Relaxed structures from a DFT study of these cases:
- a single Rh adatom on TiN(111), with a full layer of NH in the places of the next N
- a 2-atom Rh cluster on TiN(111), with a full layer of NH in the places of the next N
- a 3-atom Rh cluster on TiN(111), with a full layer of NH in the places of the next N
- a 4-atom Rh cluster on TiN(111), with a full layer of NH in the places of the next N
- a 5-atom Rh cluster on TiN(111), with a full layer of NH in the places of the next N
- a 6-atom Rh cluster on TiN(111), with a full layer of NH in the places of the next N

They can include metastable forms and reference structures, such as a clean host or a free molecule. Learned potentials proposed many of the starting structures, and made any amorphous part.

A slab (H12N48O12Rh3Ti48, net moment 3 μB), relaxed in r2SCAN+rVV10 with the first 48 atoms held:
123
Lattice="10.3475 0 0 -5.1737 8.9612 0 0 0 28.9" pbc="T T F"
O 1.725 0 2
O 6.898 0 2
O -0.862 1.494 2
O 4.311 1.494 2
O 1.725 2.987 2
O 6.898 2.987 2
O -0.862 4.481 2
O 4.311 4.481 2
O -3.449 5.974 2
O 1.725 5.974 2
O -0.862 7.468 2
O 4.311 7.468 2
Ti 3.449 0 2.95
Ti 8.623 0 2.95
Ti 0.862 1.494 2.95
Ti 6.036 1.494 2.95
Ti -1.725 2.987 2.95
Ti 3.449 2.987 2.95
Ti 0.862 4.481 2.95
Ti 6.036 4.481 2.95
Ti -1.725 5.974 2.95
Ti 3.449 5.974 2.95
Ti -4.312 7.468 2.95
Ti 0.862 7.468 2.95
N 0 0 4.17
N 5.174 0 4.17
N 2.587 1.494 4.17
N 7.761 1.494 4.17
N 0 2.987 4.17
N 5.174 2.987 4.17
N -2.587 4.481 4.17
N 2.587 4.481 4.17
N 0 5.974 4.17
N 5.174 5.974 4.17
N -2.587 7.468 4.17
N 2.587 7.468 4.17
Ti 1.725 0 5.389
Ti 6.898 0 5.389
Ti -0.862 1.494 5.389
Ti 4.311 1.494 5.389
Ti 1.725 2.987 5.389
Ti 6.898 2.987 5.389
Ti -0.862 4.481 5.389
Ti 4.311 4.481 5.389
Ti -3.449 5.974 5.389
Ti 1.725 5.974 5.389
Ti -0.862 7.468 5.389
Ti 4.311 7.468 5.389
N 0.858 1.492 6.608
N 6.039 1.489 6.601
N 3.446 2.99 6.6
N 8.621 2.986 6.604
N 0.861 4.485 6.604
N 6.033 4.483 6.608
N -1.727 5.978 6.605
N 3.452 5.979 6.616
N -4.312 7.468 6.616
N 0.869 7.467 6.608
N -1.727 8.958 6.602
N 3.454 8.957 6.615
Ti 5.17 0 7.811
Ti 2.592 1.493 7.804
Ti 7.758 1.498 7.817
Ti -0.008 2.997 7.81
Ti 5.165 2.971 7.801
Ti -2.578 4.486 7.814
Ti 2.58 4.472 7.817
Ti -0.005 5.976 7.819
Ti -2.578 7.47 7.828
Ti 2.59 7.469 7.845
Ti 5.174 5.988 7.85
Ti 5.173 8.953 7.853
N 6.911 0.004 9.049
N 4.308 1.492 9.034
N 9.469 1.491 9.045
N 1.72 2.986 9.036
N 6.897 2.986 9.029
N -0.862 4.482 9.043
N 4.293 4.483 9.029
N 1.735 5.972 9.049
N -0.853 7.466 9.045
N -3.446 5.998 9.056
N 4.331 7.471 9.107
N -3.456 8.941 9.051
Ti 3.441 0.031 10.222
Ti 0.89 1.532 10.213
Ti 6.056 4.434 10.203
Ti 0.833 7.474 10.249
Ti 8.626 0.013 10.349
Ti 6.031 1.476 10.263
Ti -1.712 2.982 10.286
Ti 3.457 2.995 10.276
Ti 0.856 4.505 10.276
Ti -1.735 5.954 10.273
Ti 3.439 5.969 10.333
Ti -4.285 7.461 10.389
N 2.583 1.503 11.331
N 0.005 2.997 11.334
N 5.176 2.972 11.327
N 7.749 4.455 11.327
N -0.003 5.98 11.349
N -0.015 8.959 11.347
N 0.006 0.121 11.417
N 7.747 1.504 11.362
N 2.58 4.47 11.358
N 5.173 5.818 11.358
N 2.521 7.474 11.449
N -2.538 7.446 11.496
H -1.855 7.853 12.154
H 0.322 0.611 12.257
H 2.601 1.494 12.347
H 0.021 3.022 12.348
H 5.196 3.002 12.343
H 7.667 4.542 12.34
H 5.374 5.33 12.252
H 1.981 7.462 12.312
H 5.195 0.089 12.359
H 7.724 1.548 12.376
H 2.61 4.481 12.374
H -0.04 5.963 12.364
Rh 4.461 7.436 12.431
Rh -3.591 7.1 13.338
Rh 4.985 6.365 14.622

A slab (H12N48O12Rh3Ti48, net moment 3 μB), relaxed in r2SCAN+rVV10 with the first 48 atoms held:
123
Lattice="10.3475 0 0 -5.1737 8.9612 0 0 0 28.9" pbc="T T F"
O 1.725 0 2
O 6.898 0 2
O -0.862 1.494 2
O 4.311 1.494 2
O 1.725 2.987 2
O 6.898 2.987 2
O -0.862 4.481 2
O 4.311 4.481 2
O -3.449 5.974 2
O 1.725 5.974 2
O -0.862 7.468 2
O 4.311 7.468 2
Ti 3.449 0 2.95
Ti 8.623 0 2.95
Ti 0.862 1.494 2.95
Ti 6.036 1.494 2.95
Ti -1.725 2.987 2.95
Ti 3.449 2.987 2.95
Ti 0.862 4.481 2.95
Ti 6.036 4.481 2.95
Ti -1.725 5.974 2.95
Ti 3.449 5.974 2.95
Ti -4.312 7.468 2.95
Ti 0.862 7.468 2.95
N 0 0 4.17
N 5.174 0 4.17
N 2.587 1.494 4.17
N 7.761 1.494 4.17
N 0 2.987 4.17
N 5.174 2.987 4.17
N -2.587 4.481 4.17
N 2.587 4.481 4.17
N 0 5.974 4.17
N 5.174 5.974 4.17
N -2.587 7.468 4.17
N 2.587 7.468 4.17
Ti 1.725 0 5.389
Ti 6.898 0 5.389
Ti -0.862 1.494 5.389
Ti 4.311 1.494 5.389
Ti 1.725 2.987 5.389
Ti 6.898 2.987 5.389
Ti -0.862 4.481 5.389
Ti 4.311 4.481 5.389
Ti -3.449 5.974 5.389
Ti 1.725 5.974 5.389
Ti -0.862 7.468 5.389
Ti 4.311 7.468 5.389
N 0.861 1.489 6.604
N 6.033 1.492 6.609
N 3.446 2.984 6.6
N 8.621 2.989 6.604
N 0.858 4.482 6.609
N 6.039 4.485 6.601
N -1.719 5.979 6.616
N 3.447 5.977 6.602
N -4.306 7.469 6.608
N 0.862 7.467 6.616
N -1.722 8.957 6.615
N 3.447 8.958 6.605
Ti 2.579 1.502 7.817
Ti 7.769 1.488 7.814
Ti -0.008 2.978 7.811
Ti 5.165 3.004 7.801
Ti 2.592 4.481 7.804
Ti 7.758 4.477 7.817
Ti 5.171 5.975 7.811
Ti -2.585 7.466 7.844
Ti 2.596 7.465 7.829
Ti 0 8.947 7.85
Ti 5.169 8.959 7.82
Ti -0.001 5.982 7.853
N 1.735 0.003 9.049
N -0.862 1.493 9.043
N 4.293 1.492 9.028
N 1.72 2.989 9.036
N 6.897 2.989 9.028
N -0.878 4.483 9.045
N 4.308 4.483 9.034
N -3.437 5.97 9.049
N 4.321 7.47 9.045
N 1.717 5.995 9.052
N -0.843 7.465 9.107
N 1.728 8.937 9.057
Ti 6.056 1.54 10.205
Ti 0.89 4.444 10.213
Ti 3.442 5.944 10.222
Ti 6.008 7.462 10.25
Ti 3.438 0.006 10.33
Ti 8.614 0.021 10.273
Ti 0.856 1.471 10.275
Ti -1.712 2.993 10.286
Ti 3.456 2.98 10.276
Ti 6.03 4.498 10.264
Ti -1.722 5.961 10.348
Ti 0.89 7.477 10.392
N 7.749 1.52 11.326
N 0.005 2.978 11.334
N 5.176 3.002 11.327
N 2.583 4.471 11.331
N 5.159 5.976 11.347
N 5.172 8.956 11.349
N 5.171 0.16 11.355
N 2.581 1.504 11.357
N 7.747 4.47 11.362
N 0.005 5.856 11.418
N -2.651 7.461 11.449
N 2.637 7.489 11.497
H 3.323 7.083 12.151
H 5.351 0.65 12.257
H 7.659 1.432 12.339
H 0.022 2.953 12.349
H 5.195 2.965 12.343
H 2.602 4.483 12.347
H 0.316 5.361 12.258
H -3.193 7.472 12.311
H 10.31 0.016 12.365
H 2.614 1.492 12.373
H 7.721 4.425 12.376
H 5.195 5.885 12.359
Rh -0.712 7.503 12.433
Rh 1.588 7.859 13.331
Rh -0.174 8.68 14.574

A slab (H12N48O12Rh3Ti48, net moment 1.2 μB), relaxed in r2SCAN+rVV10 with the first 48 atoms held:
123
Lattice="10.3475 0 0 -5.1737 8.9612 0 0 0 28.9" pbc="T T F"
O 1.725 0 2
O 6.898 0 2
O -0.862 1.494 2
O 4.311 1.494 2
O 1.725 2.987 2
O 6.898 2.987 2
O -0.862 4.481 2
O 4.311 4.481 2
O -3.449 5.974 2
O 1.725 5.974 2
O -0.862 7.468 2
O 4.311 7.468 2
Ti 3.449 0 2.95
Ti 8.623 0 2.95
Ti 0.862 1.494 2.95
Ti 6.036 1.494 2.95
Ti -1.725 2.987 2.95
Ti 3.449 2.987 2.95
Ti 0.862 4.481 2.95
Ti 6.036 4.481 2.95
Ti -1.725 5.974 2.95
Ti 3.449 5.974 2.95
Ti -4.312 7.468 2.95
Ti 0.862 7.468 2.95
N 0 0 4.17
N 5.174 0 4.17
N 2.587 1.494 4.17
N 7.761 1.494 4.17
N 0 2.987 4.17
N 5.174 2.987 4.17
N -2.587 4.481 4.17
N 2.587 4.481 4.17
N 0 5.974 4.17
N 5.174 5.974 4.17
N -2.587 7.468 4.17
N 2.587 7.468 4.17
Ti 1.725 0 5.389
Ti 6.898 0 5.389
Ti -0.862 1.494 5.389
Ti 4.311 1.494 5.389
Ti 1.725 2.987 5.389
Ti 6.898 2.987 5.389
Ti -0.862 4.481 5.389
Ti 4.311 4.481 5.389
Ti -3.449 5.974 5.389
Ti 1.725 5.974 5.389
Ti -0.862 7.468 5.389
Ti 4.311 7.468 5.389
N 3.451 0.002 6.602
N 0.865 1.499 6.6
N 6.033 1.496 6.608
N -1.724 2.99 6.602
N 3.449 2.991 6.615
N 0.866 4.483 6.615
N 6.031 4.483 6.611
N -1.721 5.973 6.608
N 3.45 5.976 6.616
N 0.866 7.465 6.611
N 6.035 7.466 6.601
N 3.448 8.96 6.601
Ti 0.004 0.007 7.794
Ti 2.586 1.485 7.822
Ti 7.765 1.498 7.807
Ti -0.007 2.982 7.822
Ti 5.184 2.993 7.829
Ti 2.595 4.495 7.847
Ti 7.76 4.477 7.813
Ti 0 5.986 7.829
Ti 5.189 5.976 7.834
Ti -2.586 7.474 7.807
Ti 2.58 7.481 7.834
Ti -0.003 8.959 7.812
N 4.304 1.506 9.04
N 9.479 1.486 9.038
N 1.724 2.987 9.036
N 6.903 2.999 9.049
N -0.848 4.481 9.04
N 6.905 5.959 9.045
N 4.301 7.449 9.037
N -0.854 7.478 9.049
N -3.453 8.952 9.038
N 1.708 8.959 9.045
N 4.328 4.492 9.078
N 1.725 5.994 9.078
Ti 8.645 0.018 10.219
Ti 6.05 1.473 10.237
Ti -1.749 5.976 10.236
Ti -4.307 7.495 10.22
Ti 0.863 1.494 10.258
Ti 3.437 2.953 10.3
Ti 8.611 2.982 10.281
Ti 0.839 4.453 10.3
Ti 6.035 4.475 10.347
Ti 3.441 5.96 10.346
Ti 0.858 7.464 10.348
Ti -1.724 8.948 10.281
N 2.582 1.469 11.34
N 7.766 1.483 11.333
N -0.019 2.971 11.34
N 2.538 4.396 11.279
N -2.599 7.467 11.333
N 5.169 8.954 11.33
N 5.166 0.008 11.361
N 5.222 2.932 11.429
N -2.576 4.478 11.361
N -0.073 5.988 11.43
N 5.236 5.997 11.447
N 2.576 7.533 11.447
H 0.046 0.081 12.341
H 7.801 1.513 12.348
H 2.561 1.619 12.35
H 5.43 2.499 12.328
H 0.122 3.028 12.35
H -0.555 5.952 12.327
H 5.515 6.514 12.28
H -2.59 7.512 12.348
H 2.885 8.033 12.28
H 5.15 0.026 12.377
H -2.553 4.473 12.377
Rh 4.083 4.546 12.504
Rh 1.893 5.811 12.501
H 1.612 2.796 13.773
Rh 2.35 4.076 14.212

A slab (H12N48O12Rh3Ti48), relaxed in RPBE with the first 48 atoms held:
123
Lattice="10.3475 0 0 -5.1737 8.9612 0 0 0 28.9" pbc="T T F"
O 1.725 0 2
O 6.898 0 2
O -0.862 1.494 2
O 4.311 1.494 2
O 1.725 2.987 2
O 6.898 2.987 2
O -0.862 4.481 2
O 4.311 4.481 2
O -3.449 5.974 2
O 1.725 5.974 2
O -0.862 7.468 2
O 4.311 7.468 2
Ti 3.449 0 2.95
Ti 8.623 0 2.95
Ti 0.862 1.494 2.95
Ti 6.036 1.494 2.95
Ti -1.725 2.987 2.95
Ti 3.449 2.987 2.95
Ti 0.862 4.481 2.95
Ti 6.036 4.481 2.95
Ti -1.725 5.974 2.95
Ti 3.449 5.974 2.95
Ti -4.312 7.468 2.95
Ti 0.862 7.468 2.95
N 0 0 4.17
N 5.174 0 4.17
N 2.587 1.494 4.17
N 7.761 1.494 4.17
N 0 2.987 4.17
N 5.174 2.987 4.17
N -2.587 4.481 4.17
N 2.587 4.481 4.17
N 0 5.974 4.17
N 5.174 5.974 4.17
N -2.587 7.468 4.17
N 2.587 7.468 4.17
Ti 1.725 0 5.389
Ti 6.898 0 5.389
Ti -0.862 1.494 5.389
Ti 4.311 1.494 5.389
Ti 1.725 2.987 5.389
Ti 6.898 2.987 5.389
Ti -0.862 4.481 5.389
Ti 4.311 4.481 5.389
Ti -3.449 5.974 5.389
Ti 1.725 5.974 5.389
Ti -0.862 7.468 5.389
Ti 4.311 7.468 5.389
N 8.626 0 6.65
N 0.855 1.493 6.639
N 6.038 1.491 6.631
N 3.446 2.988 6.633
N 8.616 2.993 6.641
N 0.862 4.485 6.641
N 6.033 4.486 6.643
N -1.726 5.976 6.642
N 3.453 5.979 6.646
N 0.869 7.462 6.646
N -1.724 8.954 6.637
N -4.311 7.472 6.651
Ti 5.183 0.006 7.86
Ti 2.577 1.485 7.857
Ti 7.753 1.5 7.883
Ti -0.008 2.994 7.865
Ti 5.17 2.976 7.864
Ti -2.588 4.494 7.887
Ti 2.589 4.481 7.878
Ti -0.012 5.975 7.899
Ti 5.171 5.998 7.905
Ti -2.571 7.464 7.897
Ti 2.597 7.468 7.902
Ti 5.171 8.959 7.914
N 6.915 0 9.127
N 4.312 1.491 9.093
N 9.47 1.49 9.12
N 1.721 2.99 9.1
N 6.897 2.985 9.105
N -0.871 4.487 9.126
N 4.296 4.492 9.104
N 1.741 5.976 9.125
N -0.867 7.445 9.136
N -3.462 8.941 9.132
N -3.445 6.002 9.155
N 4.335 7.473 9.188
Ti 3.456 0.055 10.286
Ti 0.893 1.534 10.316
Ti -1.69 2.976 10.342
Ti 3.452 2.984 10.35
Ti 5.997 4.466 10.252
Ti 0.833 7.471 10.33
Ti 8.632 0.031 10.447
Ti 6.044 1.492 10.357
Ti 0.855 4.497 10.355
Ti 3.436 5.944 10.442
Ti -4.26 7.477 10.443
Ti -1.761 5.902 10.466
N 2.601 1.518 11.443
N 5.178 2.951 11.449
N 7.744 1.511 11.49
N 0.021 3.012 11.452
N 2.568 4.454 11.473
N 0.029 5.979 11.464
N -0.011 8.957 11.461
N 0.002 0.202 11.609
N 7.732 4.413 11.631
N 5.127 5.738 11.578
N -2.527 7.51 11.63
N 2.546 7.474 11.593
H 7.085 3.708 12.04
H -1.679 7.901 12.093
H 0.25 0.767 12.428
H 5.485 5.27 12.428
H 1.964 7.467 12.436
H 5.213 0.118 12.474
H 2.618 1.449 12.463
H 7.742 1.52 12.511
H 0.002 3.039 12.472
H 5.082 2.976 12.467
H 2.552 4.401 12.492
H -0.066 5.935 12.487
Rh 4.495 7.437 12.461
Rh -3.481 7.248 13.348
Rh -2.305 5.165 13.461

A slab (H12N48O12Rh3Ti48), relaxed in PBEsol with the first 48 atoms held:
123
Lattice="10.3475 0 0 -5.1737 8.9612 0 0 0 28.9" pbc="T T F"
O 1.725 0 2
O 6.898 0 2
O -0.862 1.494 2
O 4.311 1.494 2
O 1.725 2.987 2
O 6.898 2.987 2
O -0.862 4.481 2
O 4.311 4.481 2
O -3.449 5.974 2
O 1.725 5.974 2
O -0.862 7.468 2
O 4.311 7.468 2
Ti 3.449 0 2.95
Ti 8.623 0 2.95
Ti 0.862 1.494 2.95
Ti 6.036 1.494 2.95
Ti -1.725 2.987 2.95
Ti 3.449 2.987 2.95
Ti 0.862 4.481 2.95
Ti 6.036 4.481 2.95
Ti -1.725 5.974 2.95
Ti 3.449 5.974 2.95
Ti -4.312 7.468 2.95
Ti 0.862 7.468 2.95
N 0 0 4.17
N 5.174 0 4.17
N 2.587 1.494 4.17
N 7.761 1.494 4.17
N 0 2.987 4.17
N 5.174 2.987 4.17
N -2.587 4.481 4.17
N 2.587 4.481 4.17
N 0 5.974 4.17
N 5.174 5.974 4.17
N -2.587 7.468 4.17
N 2.587 7.468 4.17
Ti 1.725 0 5.389
Ti 6.898 0 5.389
Ti -0.862 1.494 5.389
Ti 4.311 1.494 5.389
Ti 1.725 2.987 5.389
Ti 6.898 2.987 5.389
Ti -0.862 4.481 5.389
Ti 4.311 4.481 5.389
Ti -3.449 5.974 5.389
Ti 1.725 5.974 5.389
Ti -0.862 7.468 5.389
Ti 4.311 7.468 5.389
N 0.853 1.492 6.592
N 6.036 1.49 6.59
N 3.446 2.994 6.588
N 8.615 2.99 6.594
N 0.865 4.484 6.593
N 6.034 4.49 6.598
N -1.724 5.976 6.595
N 3.456 5.977 6.603
N -4.313 7.471 6.603
N 0.869 7.462 6.597
N -1.725 8.96 6.588
N 3.448 8.958 6.602
Ti 2.577 1.499 7.775
Ti 7.756 1.494 7.801
Ti -0.009 2.998 7.794
Ti 5.173 2.983 7.786
Ti -2.589 4.492 7.811
Ti 2.587 4.487 7.806
Ti -0.002 5.97 7.812
Ti 5.176 5.996 7.839
Ti -2.58 7.472 7.801
Ti 2.594 7.462 7.825
Ti 0.003 8.956 7.788
Ti 5.163 8.959 7.827
N 4.315 1.501 8.982
N 9.472 1.481 9.008
N 1.717 2.989 8.996
N 6.895 2.988 8.996
N -0.872 4.493 9.02
N 4.297 4.493 9.01
N 1.738 5.972 9.023
N -0.864 7.444 9.019
N -3.464 8.943 9.016
N 1.742 8.96 9.021
N -3.433 6.001 9.059
N 4.336 7.47 9.07
Ti 3.461 0.068 10.138
Ti 0.876 1.527 10.186
Ti 6.039 1.497 10.222
Ti -1.708 2.969 10.19
Ti 3.442 2.986 10.208
Ti 0.858 4.474 10.208
Ti 6.004 4.461 10.154
Ti -1.718 5.987 10.241
Ti 0.846 7.484 10.188
Ti 8.624 0.03 10.301
Ti 3.423 5.94 10.307
Ti -4.241 7.485 10.321
N 5.161 0.015 11.294
N 2.596 1.523 11.276
N 7.742 1.503 11.321
N 0.007 2.991 11.282
N 5.168 2.951 11.292
N 2.556 4.452 11.32
N 0.018 0.172 11.447
N 7.721 4.339 11.431
N 0.032 5.952 11.419
N 2.503 7.489 11.433
N -2.506 7.596 11.378
N 5.117 5.714 11.463
H -1.761 8.068 11.961
H 7.156 3.767 12.082
Rh 4.441 7.427 12.196
H 5.198 0.092 12.316
H 0.348 0.703 12.269
H 2.603 1.42 12.296
H 7.769 1.544 12.344
H 5.055 2.928 12.312
H -0.061 3.053 12.303
H 2.565 4.368 12.34
H 5.373 5.154 12.292
H 0.622 5.991 12.264
H 1.961 7.601 12.301
Rh -1.66 5.492 12.691
Rh -3.487 7.061 12.946

A slab (H12N48O12Rh3Ti48, net moment 3.1 μB), relaxed in RPBE with the first 48 atoms held:
123
Lattice="10.3475 0 0 -5.1737 8.9612 0 0 0 28.9" pbc="T T F"
O 1.725 0 2
O 6.898 0 2
O -0.862 1.494 2
O 4.311 1.494 2
O 1.725 2.987 2
O 6.898 2.987 2
O -0.862 4.481 2
O 4.311 4.481 2
O -3.449 5.974 2
O 1.725 5.974 2
O -0.862 7.468 2
O 4.311 7.468 2
Ti 3.449 0 2.95
Ti 8.623 0 2.95
Ti 0.862 1.494 2.95
Ti 6.036 1.494 2.95
Ti -1.725 2.987 2.95
Ti 3.449 2.987 2.95
Ti 0.862 4.481 2.95
Ti 6.036 4.481 2.95
Ti -1.725 5.974 2.95
Ti 3.449 5.974 2.95
Ti -4.312 7.468 2.95
Ti 0.862 7.468 2.95
N 0 0 4.17
N 5.174 0 4.17
N 2.587 1.494 4.17
N 7.761 1.494 4.17
N 0 2.987 4.17
N 5.174 2.987 4.17
N -2.587 4.481 4.17
N 2.587 4.481 4.17
N 0 5.974 4.17
N 5.174 5.974 4.17
N -2.587 7.468 4.17
N 2.587 7.468 4.17
Ti 1.725 0 5.389
Ti 6.898 0 5.389
Ti -0.862 1.494 5.389
Ti 4.311 1.494 5.389
Ti 1.725 2.987 5.389
Ti 6.898 2.987 5.389
Ti -0.862 4.481 5.389
Ti 4.311 4.481 5.389
Ti -3.449 5.974 5.389
Ti 1.725 5.974 5.389
Ti -0.862 7.468 5.389
Ti 4.311 7.468 5.389
N 0.858 1.491 6.641
N 6.038 1.49 6.634
N 3.446 2.99 6.633
N 8.62 2.986 6.635
N 0.862 4.485 6.636
N 6.032 4.483 6.642
N -1.727 5.978 6.637
N 3.453 5.979 6.65
N 0.87 7.467 6.642
N 6.035 7.468 6.649
N -1.727 8.957 6.635
N 3.454 8.956 6.649
Ti 2.592 1.492 7.859
Ti 7.756 1.499 7.874
Ti -0.007 2.997 7.862
Ti 5.165 2.973 7.86
Ti -2.579 4.485 7.867
Ti 2.581 4.473 7.875
Ti -0.004 5.977 7.875
Ti 5.173 5.988 7.914
Ti -2.578 7.468 7.887
Ti 2.59 7.469 7.905
Ti -0.005 8.959 7.867
Ti 5.172 8.952 7.913
N 6.913 0.001 9.124
N 4.307 1.49 9.107
N 9.47 1.487 9.117
N 1.72 2.986 9.106
N 6.895 2.987 9.104
N -0.864 4.483 9.113
N 4.295 4.487 9.112
N -3.45 5.998 9.134
N 1.738 5.974 9.126
N -0.854 7.466 9.121
N -3.456 8.94 9.129
N 4.333 7.47 9.19
Ti 3.441 0.033 10.323
Ti 0.891 1.536 10.298
Ti 6.032 1.474 10.35
Ti 6.059 4.434 10.294
Ti 0.83 7.472 10.342
Ti -1.712 2.978 10.37
Ti 3.46 2.997 10.367
Ti 0.853 4.503 10.36
Ti -1.74 5.952 10.363
Ti 3.44 5.966 10.445
Ti 8.625 0.007 10.453
Ti -4.28 7.468 10.505
N 2.585 1.509 11.448
N 0.004 3.001 11.45
N 5.177 2.969 11.445
N 7.753 4.452 11.446
N 0.006 0.131 11.545
N 7.746 1.505 11.48
N 2.575 4.466 11.48
N 5.176 5.828 11.52
N -0.009 5.976 11.466
N -0.017 8.96 11.467
N -2.553 7.441 11.634
N 2.512 7.472 11.589
H -1.83 7.753 12.305
H 0.309 0.631 12.39
H 5.457 5.334 12.381
H 1.958 7.474 12.449
H 5.189 0.091 12.484
H 2.59 1.486 12.469
H 7.723 1.545 12.5
H 0.019 3.019 12.47
H 5.193 2.958 12.466
H 2.571 4.452 12.501
H 7.723 4.51 12.466
H -0.031 5.942 12.487
Rh 4.449 7.453 12.58
Rh -3.611 7.27 13.606
Rh 4.914 6.907 15.026

A slab (H12N48O12Rh3Ti48), relaxed in PBEsol with the first 48 atoms held:
123
Lattice="10.3475 0 0 -5.1737 8.9612 0 0 0 28.9" pbc="T T F"
O 1.725 0 2
O 6.898 0 2
O -0.862 1.494 2
O 4.311 1.494 2
O 1.725 2.987 2
O 6.898 2.987 2
O -0.862 4.481 2
O 4.311 4.481 2
O -3.449 5.974 2
O 1.725 5.974 2
O -0.862 7.468 2
O 4.311 7.468 2
Ti 3.449 0 2.95
Ti 8.623 0 2.95
Ti 0.862 1.494 2.95
Ti 6.036 1.494 2.95
Ti -1.725 2.987 2.95
Ti 3.449 2.987 2.95
Ti 0.862 4.481 2.95
Ti 6.036 4.481 2.95
Ti -1.725 5.974 2.95
Ti 3.449 5.974 2.95
Ti -4.312 7.468 2.95
Ti 0.862 7.468 2.95
N 0 0 4.17
N 5.174 0 4.17
N 2.587 1.494 4.17
N 7.761 1.494 4.17
N 0 2.987 4.17
N 5.174 2.987 4.17
N -2.587 4.481 4.17
N 2.587 4.481 4.17
N 0 5.974 4.17
N 5.174 5.974 4.17
N -2.587 7.468 4.17
N 2.587 7.468 4.17
Ti 1.725 0 5.389
Ti 6.898 0 5.389
Ti -0.862 1.494 5.389
Ti 4.311 1.494 5.389
Ti 1.725 2.987 5.389
Ti 6.898 2.987 5.389
Ti -0.862 4.481 5.389
Ti 4.311 4.481 5.389
Ti -3.449 5.974 5.389
Ti 1.725 5.974 5.389
Ti -0.862 7.468 5.389
Ti 4.311 7.468 5.389
N 8.625 0 6.598
N 0.861 1.492 6.589
N 6.038 1.495 6.588
N 3.45 2.989 6.586
N 8.62 2.989 6.596
N 0.863 4.483 6.59
N 6.037 4.484 6.601
N -1.726 5.976 6.598
N 3.452 5.976 6.601
N -4.309 7.471 6.603
N 0.865 7.466 6.596
N -1.725 8.959 6.589
Ti 5.177 0.008 7.785
Ti 10.338 0.012 7.814
Ti 2.588 1.496 7.777
Ti 7.756 1.494 7.795
Ti 0.003 2.992 7.787
Ti 5.17 2.978 7.796
Ti -2.576 4.489 7.809
Ti 2.582 4.472 7.799
Ti 0.003 5.971 7.796
Ti 5.182 5.987 7.814
Ti -2.57 7.466 7.814
Ti 2.588 7.482 7.809
N 6.908 0.01 9.02
N 4.307 1.481 9.006
N 9.465 1.492 9.017
N 1.716 2.978 9.007
N 6.891 3.001 9.009
N -0.859 4.494 9.022
N 4.309 4.478 9
N -3.431 5.984 9.039
N 1.74 5.974 9.01
N -0.853 7.45 9.017
N 4.312 7.487 9.038
N -3.458 8.945 9.003
Ti 3.451 0.021 10.179
Ti 0.881 1.507 10.18
Ti 6.031 1.478 10.234
Ti -1.713 2.971 10.196
Ti 3.446 2.982 10.209
Ti 6.014 4.428 10.228
Ti 0.853 4.469 10.242
Ti 3.413 5.934 10.232
Ti 0.839 7.472 10.193
Ti -1.728 5.964 10.317
Ti 6.03 7.457 10.27
Ti 3.444 8.96 10.314
N 5.122 5.878 11.249
N 2.581 1.483 11.288
N 7.75 1.504 11.32
N 0.005 2.976 11.295
N 5.165 2.962 11.298
N 2.57 4.462 11.3
N 0.014 5.971 11.321
N -0.012 8.959 11.295
N -0.012 0.077 11.419
N -2.543 4.422 11.416
N -2.514 7.496 11.421
N 2.522 7.479 11.414
H 5.168 0.052 12.318
H 0.327 0.582 12.251
H 7.724 1.516 12.343
H 2.646 1.591 12.305
H 0.041 3.005 12.318
H 5.15 3.149 12.313
H 8.018 3.939 12.299
H 2.764 4.543 12.311
H 0.034 5.957 12.345
Rh 4.468 7.315 12.35
H 1.961 7.429 12.276
H -2.242 8.036 12.255
Rh 6.693 6.038 12.354
H 4.202 4.311 13.653
Rh 4.947 5.593 14.084
